Relaxed crystal structures

CaAl5P3 (R3m), relaxed in r2SCAN:
{"group": "R3m", "cell": {"a": 3.792, "c": 47.599}, "sites": [["Ca", "3a", 0, 0, 0], ["Al", "3a", 0, 0, 0.1496], ["Al", "3a", 0, 0, 0.2041], ["Al", "3a", 0, 0, 0.3943], ["Al", "3a", 0, 0, 0.4484], ["Al", "3a", 0, 0, 0.6049], ["P", "3a", 0, 0, 0.2922], ["P", "3a", 0, 0, 0.5561], ["P", "3a", 0, 0, 0.7058]]}

CaAl5P3 (Pm), relaxed in r2SCAN:
{"group": "Pm", "cell": {"a": 6.628, "b": 3.878, "c": 13.895, "beta": 91.14}, "sites": [["Ca", "1a", 0, 0, 0], ["Ca", "1b", 0.4962, 0.5, -0.0031], ["P", "1b", 0.1701, 0.5, 0.134], ["P", "1a", 0.668, 0, 0.1256], ["Al", "1a", 0.3424, 0, 0.2054], ["Al", "1b", 0.8345, 0.5, 0.2064], ["Al", "1a", 0.4273, 0, 0.3909], ["Al", "1a", 0.992, 0, 0.3456], ["Al", "1b", 0.7379, 0.5, 0.3939], ["Al", "1b", 0.1627, 0.5, 0.4361], ["Al", "1b", 0.491, 0.5, 0.5526], ["Al", "1a", 0.9576, 0, 0.5487], ["P", "1a", 0.6416, 0, 0.6245], ["P", "1b", 0.1419, 0.5, 0.6164], ["Al", "1a", 0.6596, 0, 0.7913], ["Al", "1b", 0.1556, 0.5, 0.7863], ["P", "1b", 0.8289, 0.5, 0.8571], ["P", "1a", 0.3229, 0, 0.8535]]}

CaAl3P3 (R3m), relaxed in r2SCAN:
{"group": "R3m", "cell": {"a": 3.851, "c": 34.631}, "sites": [["Ca", "3a", 0, 0, 0], ["P", "3a", 0, 0, 0.3862], ["Al", "3a", 0, 0, 0.7493], ["Al", "3a", 0, 0, 0.8241], ["P", "3a", 0, 0, 0.1821], ["Al", "3a", 0, 0, 0.2493], ["P", "3a", 0, 0, 0.6099]]}

CaAl5P3 (P21/m), relaxed in r2SCAN:
{"group": "P2_1/m", "cell": {"a": 6.629, "b": 3.861, "c": 57.388, "beta": 93.14}, "sites": [["Al", "2e", 0.2616, 0.25, 0.0225], ["Al", "2e", 0.7616, 0.75, 0.0225], ["P", "2e", 0.6038, 0.25, 0.0398], ["P", "2e", 0.1038, 0.75, 0.0398], ["Ca", "2e", 0.9531, 0.25, 0.0728], ["Ca", "2e", 0.4531, 0.75, 0.0728], ["P", "2e", 0.3025, 0.25, 0.106], ["P", "2e", 0.8025, 0.75, 0.106], ["Al", "2e", 0.6447, 0.25, 0.1233], ["Al", "2e", 0.1446, 0.75, 0.1233], ["Al", "2e", 0.6678, 0.25, 0.1682], ["Al", "2e", 0.1679, 0.75, 0.1682], ["P", "2e", 0.0099, 0.25, 0.1855], ["P", "2e", 0.51, 0.75, 0.1855], ["Ca", "2e", 0.3592, 0.25, 0.218], ["Ca", "2e", 0.8594, 0.75, 0.218], ["P", "2e", 0.7083, 0.25, 0.2518], ["P", "2e", 0.2099, 0.75, 0.252], ["Al", "2e", 0.0497, 0.25, 0.2678], ["Al", "2e", 0.5519, 0.75, 0.2682], ["P", "2e", 0.0683, 0.25, 0.3084], ["P", "2e", 0.573, 0.75, 0.3089], ["Al", "2e", 0.4086, 0.25, 0.3226], ["Al", "2e", 0.9155, 0.75, 0.3237], ["P", "2e", 0.4265, 0.25, 0.3632], ["P", "2e", 0.9406, 0.75, 0.3648], ["Al", "2e", 0.7675, 0.25, 0.3769], ["Al", "2e", 0.2847, 0.75, 0.3803], ["Al", "2e", 0.7195, 0.25, 0.4206], ["Al", "2e", 0.4002, 0.75, 0.4264], ["Al", "2e", 0.1068, 0.25, 0.4396], ["Al", "2e", 0.8261, 0.75, 0.4514], ["Al", "2e", 0.5252, 0.25, 0.4608], ["Al", "2e", 0.2355, 0.75, 0.4717], ["Al", "2e", 0.9442, 0.25, 0.484], ["Al", "2e", 0.6486, 0.75, 0.4942]]}

CaAl5P3 (Pm), relaxed in r2SCAN:
{"group": "Pm", "cell": {"a": 6.672, "b": 4.067, "c": 14.236, "beta": 89.42}, "sites": [["Ca", "1b", 0.46, 0.5, 0], ["Al", "1a", 0.1344, 0, 0.0038], ["Al", "1b", 0.921, 0.5, 0.0006], ["Al", "1a", 0.2853, 0, 0.176], ["Al", "1b", 0.7923, 0.5, 0.1734], ["P", "1a", 0.6242, 0, 0.2347], ["P", "1b", 0.1311, 0.5, 0.2353], ["Al", "1a", 0.7828, 0, 0.3926], ["Al", "1b", 0.9963, 0.5, 0.3929], ["Ca", "1b", 0.4564, 0.5, 0.3848], ["Al", "1a", 0.6251, 0, 0.5619], ["Al", "1b", 0.1148, 0.5, 0.5653], ["P", "1a", 0.9584, 0, 0.6242], ["P", "1b", 0.4574, 0.5, 0.6148], ["Al", "1a", 0.9492, 0, 0.7895], ["Al", "1b", 0.4509, 0.5, 0.7795], ["P", "1a", 0.2944, 0, 0.8453], ["P", "1b", 0.7848, 0.5, 0.8427]]}

CaAl5P3 (Pm), relaxed in r2SCAN:
{"group": "Pm", "cell": {"a": 6.629, "b": 3.859, "c": 57.437, "beta": 93.16}, "sites": [["Al", "1a", 0.7153, 0, 0.6197], ["Al", "1b", 0.232, 0.5, 0.623], ["P", "1a", 0.0605, 0, 0.6378], ["P", "1b", 0.5743, 0.5, 0.6395], ["Ca", "1a", 0.4179, 0, 0.6715], ["Ca", "1b", 0.9184, 0.5, 0.672], ["P", "1a", 0.7672, 0, 0.7051], ["P", "1b", 0.2678, 0.5, 0.7048], ["Al", "1a", 0.1098, 0, 0.7221], ["Al", "1b", 0.6095, 0.5, 0.7222], ["Al", "1a", 0.1332, 0, 0.7671], ["Al", "1b", 0.6324, 0.5, 0.7671], ["P", "1a", 0.475, 0, 0.7846], ["P", "1b", 0.9751, 0.5, 0.7845], ["Ca", "1a", 0.8245, 0, 0.8174], ["Ca", "1b", 0.3243, 0.5, 0.8175], ["P", "1a", 0.1738, 0, 0.8506], ["P", "1b", 0.6739, 0.5, 0.8506], ["Al", "1a", 0.5161, 0, 0.8679], ["Al", "1b", 0.016, 0.5, 0.8679], ["Al", "1a", 0.5393, 0, 0.9128], ["Al", "1b", 0.0392, 0.5, 0.9128], ["P", "1a", 0.8815, 0, 0.9303], ["P", "1b", 0.3815, 0.5, 0.9303], ["Ca", "1a", 0.2308, 0, 0.9631], ["Ca", "1b", 0.7308, 0.5, 0.9631], ["P", "1a", 0.5803, 0, 0.9964], ["P", "1b", 0.0803, 0.5, 0.9964], ["Al", "1a", 0.9225, 0, 0.0136], ["Al", "1b", 0.4225, 0.5, 0.0136], ["Al", "1a", 0.9457, 0, 0.0585], ["Al", "1b", 0.4457, 0.5, 0.0585], ["P", "1a", 0.2878, 0, 0.0758], ["P", "1b", 0.7879, 0.5, 0.0758], ["Ca", "1a", 0.6372, 0, 0.1082], ["Ca", "1b", 0.1372, 0.5, 0.1082], ["P", "1a", 0.9871, 0, 0.1422], ["P", "1b", 0.4872, 0.5, 0.1422], ["Al", "1a", 0.3285, 0, 0.1579], ["Al", "1b", 0.8287, 0.5, 0.1579], ["P", "1a", 0.3481, 0, 0.1987], ["P", "1b", 0.8486, 0.5, 0.1987], ["Al", "1a", 0.6892, 0, 0.2129], ["Al", "1b", 0.1899, 0.5, 0.213], ["P", "1a", 0.7086, 0, 0.2539], ["P", "1b", 0.2101, 0.5, 0.2541], ["Al", "1a", 0.0494, 0, 0.2682], ["Al", "1b", 0.5517, 0.5, 0.2685], ["P", "1a", 0.0682, 0, 0.3091], ["P", "1b", 0.5727, 0.5, 0.3096], ["Al", "1a", 0.4084, 0, 0.3232], ["Al", "1b", 0.9151, 0.5, 0.3242], ["P", "1a", 0.4266, 0, 0.364], ["P", "1b", 0.9403, 0.5, 0.3656], ["Al", "1a", 0.7676, 0, 0.3775], ["Al", "1b", 0.284, 0.5, 0.3807], ["Al", "1a", 0.721, 0, 0.4213], ["Al", "1b", 0.4012, 0.5, 0.427], ["Al", "1a", 0.1096, 0, 0.4402], ["Al", "1b", 0.8291, 0.5, 0.4521], ["Al", "1a", 0.5284, 0, 0.4615], ["Al", "1b", 0.2389, 0.5, 0.4724], ["Al", "1a", 0.9481, 0, 0.4847], ["Al", "1b", 0.6527, 0.5, 0.4949], ["Al", "1a", 0.3556, 0, 0.5065], ["Al", "1b", 0.0594, 0.5, 0.5167], ["Al", "1a", 0.7683, 0, 0.529], ["Al", "1b", 0.4792, 0.5, 0.5397], ["Al", "1a", 0.1765, 0, 0.5492], ["Al", "1b", 0.8953, 0.5, 0.5611], ["Al", "1a", 0.602, 0, 0.5741], ["Al", "1b", 0.2837, 0.5, 0.5797]]}

CaAl5P3 (P21/m), relaxed in r2SCAN:
{"group": "P2_1/m", "cell": {"a": 6.625, "b": 3.868, "c": 56.308, "beta": 90.69}, "sites": [["Al", "2e", 0.2535, 0.25, 0.0229], ["Al", "2e", 0.7535, 0.75, 0.0229], ["P", "2e", 0.5895, 0.25, 0.0405], ["P", "2e", 0.0895, 0.75, 0.0405], ["Ca", "2e", 0.9268, 0.25, 0.0741], ["Ca", "2e", 0.4267, 0.75, 0.0741], ["P", "2e", 0.264, 0.25, 0.1078], ["P", "2e", 0.764, 0.75, 0.1078], ["Al", "2e", 0.6001, 0.25, 0.1254], ["Al", "2e", 0.1, 0.75, 0.1254], ["Al", "2e", 0.6071, 0.25, 0.1711], ["Al", "2e", 0.1069, 0.75, 0.1711], ["P", "2e", -0.0572, 0.25, 0.1887], ["P", "2e", 0.4431, 0.75, 0.1887], ["Ca", "2e", 0.2806, 0.25, 0.2216], ["Ca", "2e", 0.7802, 0.75, 0.2218], ["P", "2e", 0.617, 0.25, 0.2564], ["P", "2e", 0.1185, 0.75, 0.2562], ["Al", "2e", -0.0462, 0.25, 0.2722], ["Al", "2e", 0.4536, 0.75, 0.2727], ["P", "2e", -0.0416, 0.25, 0.3136], ["P", "2e", 0.4581, 0.75, 0.3143], ["Al", "2e", 0.2924, 0.25, 0.3287], ["Al", "2e", 0.7963, 0.75, 0.3282], ["P", "2e", 0.2927, 0.25, 0.3705], ["P", "2e", 0.8067, 0.75, 0.3705], ["Al", "2e", 0.6291, 0.25, 0.3847], ["Al", "2e", 0.1437, 0.75, 0.388], ["Al", "2e", 0.7492, 0.75, 0.4198], ["Al", "2e", 0.4659, 0.25, 0.4286], ["Al", "2e", 0.1478, 0.75, 0.4358], ["Al", "2e", 0.854, 0.25, 0.4512], ["Al", "2e", 0.5476, 0.75, 0.4622], ["Al", "2e", 0.2434, 0.25, 0.4707], ["Al", "2e", 0.9496, 0.75, 0.4835], ["Al", "2e", 0.6548, 0.25, 0.4954]]}

CaAl3P3 (P63mc), relaxed in r2SCAN:
{"group": "P6_3mc", "cell": {"a": 3.847, "c": 23.112}, "sites": [["Ca", "2b", "1/3", "2/3", 0], ["P", "2a", 0, 0, 0.0793], ["Al", "2b", "1/3", "2/3", 0.624], ["Al", "2b", "1/3", "2/3", 0.7364], ["P", "2a", 0, 0, 0.2734], ["Al", "2a", 0, 0, 0.3739], ["P", "2b", "1/3", "2/3", 0.415]]}

CaAl5P3 (P21/m), relaxed in r2SCAN:
{"group": "P2_1/m", "cell": {"a": 6.628, "b": 3.853, "c": 29.249, "beta": 89.18}, "sites": [["Al", "2e", 0.2472, 0.25, 0.0443], ["Al", "2e", 0.7487, 0.75, 0.0438], ["P", "2e", 0.5804, 0.25, 0.0776], ["P", "2e", 0.0789, 0.75, 0.0782], ["Ca", "2e", 0.908, 0.25, 0.1426], ["Ca", "2e", 0.4106, 0.75, 0.1415], ["P", "2e", 0.2419, 0.25, 0.2068], ["P", "2e", 0.7356, 0.75, 0.209], ["Al", "2e", 0.5683, 0.25, 0.2424], ["Al", "2e", 0.0726, 0.75, 0.2385], ["P", "2e", 0.5627, 0.25, 0.3225], ["P", "2e", 0.0713, 0.75, 0.3171], ["Al", "2e", 0.9041, 0.25, 0.3453], ["Al", "2e", 0.3937, 0.75, 0.3528], ["Al", "2e", 0.9489, 0.25, 0.4322], ["Al", "2e", 0.2864, 0.75, 0.4404], ["Al", "2e", 0.5642, 0.25, 0.4693], ["Al", "2e", 0.8377, 0.75, 0.4931]]}

CaAl5P3 (P21/c), relaxed in r2SCAN:
{"group": "P2_1/c", "cell": {"a": 58.009, "b": 3.84, "c": 6.583, "beta": 90.7}, "sites": [["Ca", "4e", 0.0722, 0, 0.1768], ["Ca", "4e", 0.2163, 0.0007, 0.1923], ["Al", "4e", 0.0222, 0, 0.5035], ["Al", "4e", 0.1223, 0, 0.8503], ["Al", "4e", 0.1669, 0.0001, 0.8551], ["Al", "4e", 0.266, 0.0026, 0.5295], ["Al", "4e", 0.3207, 0.5106, 0.7003], ["Al", "4e", 0.3758, 0.0283, 0.8749], ["Al", "4e", 0.4191, 0.2338, 0.8828], ["Al", "4e", 0.4408, 0.7518, 0.6316], ["Al", "4e", 0.4653, 0.2463, 0.8791], ["Al", "4e", 0.4877, 0.7524, 0.6277], ["P", "4e", 0.0395, 0, 0.8394], ["P", "4e", 0.105, 0.5, 0.0142], ["P", "4e", 0.1841, 0.5002, 0.0227], ["P", "4e", 0.2499, 0.5021, 0.3622], ["P", "4e", 0.3061, 0.0086, 0.5332], ["P", "4e", 0.361, 0.525, 0.7062]]}
